Relaxed crystal structures

TaMo2B2 (P4/mbm), relaxed in r2SCAN+rVV10:
{"group": "P4/mbm", "cell": {"a": 6.085, "c": 3.166}, "sites": [["Ta", "2a", 0, 0, 0], ["Mo", "4h", 0.1741, 0.6741, 0.5], ["B", "4g", 0.3892, 0.8892, 0]]}

Ta2MoAs (P4/nmm), relaxed in r2SCAN+rVV10:
{"group": "P4/nmm", "origin": 2, "cell": {"a": 3.311, "c": 12.348}, "sites": [["As", "2c", 0.25, 0.25, 0.0827], ["Ta", "2c", 0.25, 0.25, 0.8224], ["Mo", "2c", 0.25, 0.25, 0.3083], ["Ta", "2c", 0.25, 0.25, 0.5696]]}

Ta2MoBSb (Cmcm), relaxed in r2SCAN+rVV10:
{"group": "Cmcm", "cell": {"a": 3.302, "b": 31.879, "c": 3.304}, "sites": [["Sb", "4c", 0, 0.0518, 0.25], ["Ta", "4c", 0, 0.3905, 0.25], ["Mo", "4c", 0, 0.1497, 0.25], ["Ta", "4c", 0, 0.2858, 0.25], ["B", "4c", 0, 0.2161, 0.25]]}

Ta2MoBSb (Cmcm), relaxed in r2SCAN+rVV10:
{"group": "Cmcm", "cell": {"a": 3.315, "b": 31.069, "c": 3.223}, "sites": [["Sb", "4c", 0, 0.1995, 0.25], ["Ta", "4c", 0, 0.3594, 0.25], ["Mo", "4c", 0, 0.0948, 0.25], ["Ta", "4c", 0, 0.4589, 0.25], ["B", "4c", 0, 0.0167, 0.25]]}

Ta4WMo2As2 (I4/mmm), relaxed in r2SCAN+rVV10:
{"group": "I4/mmm", "cell": {"a": 3.286, "c": 27.983}, "sites": [["W", "2a", 0, 0, 0], ["Ta", "4e", 0, 0, 0.4431], ["Mo", "4e", 0, 0, 0.1127], ["Ta", "4e", 0, 0, 0.3301], ["As", "4e", 0, 0, 0.2128]]}

Ta2W3Mo2As2 (I4/mmm), relaxed in r2SCAN+rVV10:
{"group": "I4/mmm", "cell": {"a": 3.254, "c": 27.785}, "sites": [["W", "2a", 0, 0, 0], ["W", "4e", 0, 0, 0.444], ["Mo", "4e", 0, 0, 0.1102], ["Ta", "4e", 0, 0, 0.3307], ["As", "4e", 0, 0, 0.2123]]}

Ta2V2WMo2As2 (I4/mmm), relaxed in r2SCAN+rVV10:
{"group": "I4/mmm", "cell": {"a": 3.196, "c": 27.611}, "sites": [["W", "2a", 0, 0, 0], ["Ta", "4e", 0, 0, 0.4414], ["Mo", "4e", 0, 0, 0.1166], ["V", "4e", 0, 0, 0.3277], ["As", "4e", 0, 0, 0.2129]]}

Ta2MoBAs (Cmcm), relaxed in r2SCAN+rVV10:
{"group": "Cmcm", "cell": {"a": 3.307, "b": 27.139, "c": 3.252}, "sites": [["As", "4c", 0, 0.2097, 0.25], ["Ta", "4c", 0, 0.3349, 0.25], ["Mo", "4c", 0, 0.1073, 0.25], ["Ta", "4c", 0, 0.4526, 0.25], ["B", "4c", 0, 0.0192, 0.25]]}

TaNbMoBAs (Cmcm), relaxed in r2SCAN+rVV10:
{"group": "Cmcm", "cell": {"a": 3.315, "b": 26.97, "c": 3.258}, "sites": [["As", "4c", 0, 0.2109, 0.25], ["Nb", "4c", 0, 0.3331, 0.25], ["Mo", "4c", 0, 0.1079, 0.25], ["Ta", "4c", 0, 0.4523, 0.25], ["B", "4c", 0, 0.0193, 0.25]]}

Ta5Mo2As2 (I4/mmm), relaxed in r2SCAN+rVV10:
{"group": "I4/mmm", "cell": {"a": 3.3, "c": 28.218}, "sites": [["Ta", "2a", 0, 0, 0], ["Mo", "4e", 0, 0, 0.4432], ["Ta", "4e", 0, 0, 0.1098], ["Ta", "4e", 0, 0, 0.3281], ["As", "4e", 0, 0, 0.212]]}

Ta2MoBAs (Cmcm), relaxed in r2SCAN+rVV10:
{"group": "Cmcm", "cell": {"a": 3.285, "b": 11.001, "c": 8.084}, "sites": [["Ta", "8f", 0, 0.1308, 0.0602], ["Mo", "4c", 0, 0.4434, 0.25], ["As", "4c", 0, 0.7641, 0.25], ["B", "4b", 0, 0.5, 0]]}
